Relaxed crystal structures

SbCNS3F6 (P-1), relaxed in r2SCAN+rVV10:
{"group": "P-1", "cell": {"a": 5.402, "b": 7.929, "c": 9.169, "alpha": 98.31, "beta": 93.72, "gamma": 104.79}, "sites": [["Sb", "2i", 0.0262, 0.1549, 0.2692], ["C", "2i", 0.4892, 0.454, 0.9246], ["N", "2i", 0.3453, 0.488, 0.8216], ["S", "2i", 0.322, 0.3946, 0.6538], ["S", "2i", 0.3332, 0.7016, 0.1075], ["S", "2i", 0.4328, 0.7697, 0.3296], ["F", "2i", 0.0226, 0.9123, 0.2223], ["F", "2i", 0.0499, 0.4002, 0.3245], ["F", "2i", 0.1331, 0.8889, 0.5572], ["F", "2i", 0.1878, 0.2045, 0.0977], ["F", "2i", 0.2998, 0.89, 0.8386], ["F", "2i", 0.354, 0.201, 0.3827]]}

Sb2N2S3F12 (C2), relaxed in r2SCAN+rVV10:
{"group": "C2", "cell": {"a": 10.743, "b": 9.188, "c": 5.78, "beta": 96.66}, "sites": [["Sb", "4c", 0.3269, 0.121, 0.6922], ["S", "2a", 0, 0.2917, 0], ["S", "4c", 0.075, 0.0152, 0.1381], ["N", "4c", 0.0863, 0.1833, 0.1627], ["F", "4c", 0.2808, 0.0021, 0.4285], ["F", "4c", 0.3651, 0.2463, 0.9535], ["F", "4c", 0.2813, 0.971, 0.8964], ["F", "4c", 0.3707, 0.2728, 0.4988], ["F", "4c", 0.1557, 0.1823, 0.6743], ["F", "4c", 0.4895, 0.0403, 0.7331]]}

Sb2N2S3F12 (C2), relaxed in r2SCAN:
{"group": "C2", "cell": {"a": 10.802, "b": 9.3, "c": 5.998, "beta": 97.05}, "sites": [["Sb", "4c", 0.3252, 0.121, 0.6961], ["S", "2a", 0, 0.289, 0], ["S", "4c", 0.0756, 0.0159, 0.1331], ["N", "4c", 0.0864, 0.1818, 0.1569], ["F", "4c", 0.2757, 0.0068, 0.4391], ["F", "4c", 0.366, 0.2438, 0.949], ["F", "4c", 0.2786, 0.9731, 0.8924], ["F", "4c", 0.3708, 0.2709, 0.5123], ["F", "4c", 0.1558, 0.185, 0.681], ["F", "4c", 0.4854, 0.0368, 0.7323]]}

SbS2F6 (C2), relaxed in r2SCAN+rVV10:
{"group": "C2", "cell": {"a": 11.003, "b": 9.126, "c": 5.666, "beta": 100.98}, "sites": [["Sb", "4c", 0.3307, 0.121, 0.6742], ["S", "4c", 0.0532, 0.2508, 0.1669], ["S", "4c", 0.0558, 0.0299, 0.1639], ["F", "4c", 0.2924, -0.02, 0.4258], ["F", "4c", 0.362, 0.2657, 0.9189], ["F", "4c", 0.2782, 0.9909, 0.8952], ["F", "4c", 0.3694, 0.2606, 0.4557], ["F", "4c", 0.1574, 0.1765, 0.5863], ["F", "4c", 0.4923, 0.0421, 0.7552]]}

SbS2F6 (P-1), relaxed in r2SCAN+rVV10:
{"group": "P-1", "cell": {"a": 5.19, "b": 7.197, "c": 7.795, "alpha": 73.95, "beta": 73.17, "gamma": 79.6}, "sites": [["Sb", "2i", 0.1105, 0.1849, 0.1699], ["S", "2i", 0.3459, 0.5356, 0.3681], ["S", "2i", 0.45, 0.3, 0.5561], ["F", "2i", 0.0782, 0.1838, 0.9365], ["F", "2i", 0.094, 0.5699, 0.8209], ["F", "2i", 0.152, 0.1945, 0.4065], ["F", "2i", 0.2165, 0.9273, 0.7078], ["F", "2i", 0.3076, 0.9311, 0.204], ["F", "2i", 0.4343, 0.3027, 0.061]]}

SbCN2S2F6 (P-1), relaxed in r2SCAN+rVV10:
{"group": "P-1", "cell": {"a": 5.455, "b": 7.648, "c": 9.06, "alpha": 102.03, "beta": 91.17, "gamma": 104.68}, "sites": [["Sb", "2i", 0.0377, 0.1495, 0.2666], ["C", "2i", 0.4809, 0.4535, 0.9196], ["N", "2i", 0.326, 0.4992, 0.8277], ["N", "2i", 0.6032, 0.3256, 0.8664], ["S", "2i", 0.3045, 0.3942, 0.6578], ["S", "2i", 0.55, 0.2388, 0.6922], ["F", "2i", 0.0319, 0.8948, 0.2176], ["F", "2i", 0.0688, 0.4093, 0.3318], ["F", "2i", 0.1309, 0.885, 0.5552], ["F", "2i", 0.2118, 0.196, 0.0958], ["F", "2i", 0.2806, 0.8982, 0.8383], ["F", "2i", 0.3546, 0.1978, 0.3848]]}

SbS2F6 (P21/c), relaxed in r2SCAN+rVV10:
{"group": "P2_1/n", "cell": {"a": 5.256, "b": 15.177, "c": 7.098, "beta": 98.77}, "sites": [["Sb", "4e", 0.4713, 0.1556, 0.3987], ["S", "4e", 0.7946, 0.0594, 1.0112], ["S", "4e", 0.9761, 0.9668, 0.1852], ["F", "4e", 0.3322, 0.2636, 0.461], ["F", "4e", 0.3034, 0.1594, 0.1425], ["F", "4e", 0.6047, 0.0434, 0.3256], ["F", "4e", 0.1824, 0.0951, 0.4657], ["F", "4e", 0.645, 0.1347, 0.6518], ["F", "4e", 0.7643, 0.2105, 0.332]]}

SbS2F6 (P21/c), relaxed in r2SCAN+rVV10:
{"group": "P2_1/c", "cell": {"a": 5.187, "b": 9.026, "c": 12.024, "beta": 107.04}, "sites": [["Sb", "4e", 0.6236, -0.0078, 0.3208], ["S", "4e", -0.0503, 0.1253, 0.0633], ["S", "4e", 0.8468, 0.9098, 0.0546], ["F", "4e", 0.3204, 0.1075, 0.3196], ["F", "4e", 0.0747, 0.3805, 0.1905], ["F", "4e", 0.4175, 0.1403, 0.5636], ["F", "4e", 0.6005, 0.3746, 0.3005], ["F", "4e", 0.8534, 0.1199, 0.4306], ["F", "4e", 0.6741, 0.1096, 0.194]]}

SbS2F6 (P-1), relaxed in r2SCAN+rVV10:
{"group": "P-1", "cell": {"a": 5.259, "b": 9.094, "c": 11.92, "alpha": 85.71, "beta": 107.23, "gamma": 97.89}, "sites": [["Sb", "2i", 0.6171, 0.9908, 0.3215], ["Sb", "2i", 0.614, 0.5088, 0.8191], ["S", "2i", 1.0014, 0.124, 0.0671], ["S", "2i", 0.9122, 0.3719, 0.5621], ["S", "2i", 0.8151, 0.9146, 0.0526], ["S", "2i", 0.8653, 0.5887, 0.5517], ["F", "2i", 0.3324, 0.1002, 0.3127], ["F", "2i", 0.2948, 0.3895, 0.8248], ["F", "2i", 0.0687, 0.3783, 0.199], ["F", "2i", 0.1066, 0.1224, 0.6808], ["F", "2i", 0.4577, 0.1381, 0.5576], ["F", "2i", 0.3876, 0.3569, 0.0657], ["F", "2i", 0.5962, 0.3713, 0.2999], ["F", "2i", 0.6215, 0.1278, 0.8001], ["F", "2i", 0.8666, 0.122, 0.4293], ["F", "2i", 0.8166, 0.3819, 0.932], ["F", "2i", 0.7006, 0.1102, 0.1929], ["F", "2i", 0.6249, 0.3975, 0.6886]]}
